Relaxed structures from a DFT study of these cases:
- Mg in place of one Ni atom 0.7 Å below the Si-terminated NiSi2(111) surface
- Mg in place of one Ni atom 3.8 Å below the Si-terminated NiSi2(111) surface

They can include metastable forms, forms that only their symmetry keeps from distorting, and reference structures, such as a clean host or a free molecule. Many lattices were held, and may come from another functional. Learned potentials proposed many of the starting structures, and made any amorphous part.

A slab (1 Mg, 15 Ni and 32 Si atoms), relaxed in rev-vdW-DF2 with the first 16 atoms held:
48
Lattice="7.6835 0 0 -3.8417 6.6541 0 0 0 24.5" pbc="T T F"
Si 0 2.218 5.5
Si 3.842 2.218 5.5
Si -1.921 5.545 5.5
Si 1.921 5.545 5.5
Ni 1.921 1.109 6.284
Ni 5.763 1.109 6.284
Ni 0 4.436 6.284
Ni 3.842 4.436 6.284
Si 0 0 7.068
Si 3.842 0 7.068
Si -1.921 3.327 7.068
Si 1.921 3.327 7.068
Si 1.921 1.109 8.637
Si 5.763 1.109 8.637
Si 0 4.436 8.637
Si 3.842 4.436 8.637
Ni 0 0 9.439
Ni 3.84 0.007 9.417
Ni 1.928 3.325 9.417
Ni 5.758 3.322 9.417
Si 0.003 2.228 10.219
Si 3.842 2.218 10.216
Si -1.913 5.538 10.219
Si 1.911 5.542 10.22
Si 3.834 0 11.775
Si 7.683 0 11.804
Si -1.916 3.321 11.775
Si 1.924 3.334 11.775
Ni 3.842 2.218 12.546
Ni 0.011 2.245 12.56
Ni -1.904 5.523 12.56
Ni 1.891 5.541 12.561
Si 1.923 1.09 13.308
Si 5.779 1.121 13.308
Si 3.823 4.445 13.308
Si -0.001 4.436 13.471
Si 3.842 2.219 14.933
Si 0.1 2.33 14.973
Si -1.875 5.404 14.973
Si 1.775 5.577 14.973
Ni 1.999 0.967 15.594
Ni 5.848 1.249 15.594
Ni 3.68 4.441 15.594
Si 0 0.001 16.301
Si 3.972 0.091 16.417
Si 1.935 3.17 16.416
Si 5.619 3.395 16.417
Mg 0.001 4.437 17.616

A slab (1 Mg, 15 Ni and 32 Si atoms), relaxed in rev-vdW-DF2 with the first 16 atoms held:
48
Lattice="7.6835 0 0 -3.8417 6.6541 0 0 0 24.5" pbc="T T F"
Si 0 2.218 5.5
Si 3.842 2.218 5.5
Si -1.921 5.545 5.5
Si 1.921 5.545 5.5
Ni 1.921 1.109 6.284
Ni 5.763 1.109 6.284
Ni 0 4.436 6.284
Ni 3.842 4.436 6.284
Si 0 0 7.068
Si 3.842 0 7.068
Si -1.921 3.327 7.068
Si 1.921 3.327 7.068
Si 1.921 1.109 8.637
Si 5.763 1.109 8.637
Si 0 4.436 8.637
Si 3.842 4.436 8.637
Ni -1.921 3.34 9.407
Ni 1.921 3.327 9.418
Ni -3.831 6.647 9.407
Ni -0.011 6.648 9.408
Si -0.023 2.204 10.199
Si 3.865 2.206 10.2
Si 1.921 5.571 10.2
Si -1.921 5.545 10.341
Si 1.922 3.328 11.758
Si -1.913 3.448 11.812
Si -3.741 6.588 11.812
Si -0.108 6.601 11.812
Ni -0.016 2.195 12.525
Ni 3.871 2.218 12.529
Ni 1.909 5.57 12.529
Si 1.931 1.162 13.246
Si 0.04 4.401 13.246
Si 3.794 4.421 13.25
Si 5.763 1.109 13.374
Mg -1.916 5.548 14.445
Si -0.004 2.215 14.926
Si 3.849 2.221 14.932
Si 1.923 5.55 14.932
Ni 1.922 1.148 15.585
Ni 0.032 4.416 15.586
Ni 3.821 4.426 15.592
Ni 5.762 1.109 15.756
Si 3.859 0.01 16.341
Si 7.662 0.02 16.35
Si 1.926 3.331 16.421
Si 5.767 3.298 16.351
Si -1.93 5.538 17.362

A slab (1 Mg, 15 Ni and 32 Si atoms), relaxed in rev-vdW-DF2 with the first 16 atoms held:
48
Lattice="7.6835 0 0 -3.8417 6.6541 0 0 0 24.5" pbc="T T F"
Si 0 2.218 5.5
Si 3.842 2.218 5.5
Si -1.921 5.545 5.5
Si 1.921 5.545 5.5
Ni 1.921 1.109 6.284
Ni 5.763 1.109 6.284
Ni 0 4.436 6.284
Ni 3.842 4.436 6.284
Si 0 0 7.068
Si 3.842 0 7.068
Si -1.921 3.327 7.068
Si 1.921 3.327 7.068
Si 1.921 1.109 8.637
Si 5.763 1.109 8.637
Si 0 4.436 8.637
Si 3.842 4.436 8.637
Ni 7.655 0.008 9.369
Ni -1.905 3.304 9.414
Ni 1.928 3.327 9.445
Ni 3.841 0.017 9.481
Si 0.039 2.179 10.234
Si -1.959 5.535 10.202
Si 3.869 2.275 10.283
Si 1.895 5.538 10.261
Si 3.71 6.546 11.706
Si -1.697 3.24 11.761
Si 1.974 3.34 11.806
Si 3.925 0.257 11.865
Ni 0.146 1.984 12.594
Ni 4.015 2.528 12.705
Ni 1.811 5.537 12.694
Mg -1.895 5.56 12.825
Si 5.781 1.124 13.436
Si 0.117 4.144 13.41
Si 2.15 1.344 13.462
Si 3.659 4.543 13.769
Si -0.154 2.135 15.035
Si 1.729 5.506 15.137
Si 3.71 2.255 15.157
Si -2.273 5.465 15.38
Ni -0.253 4.37 15.679
Ni 1.758 1.078 15.754
Ni 5.602 1.082 15.757
Ni 3.533 4.367 16.113
Si -0.155 6.614 16.471
Si 1.613 3.256 16.588
Si 5.58 3.255 16.632
Si 7.476 0.025 16.666
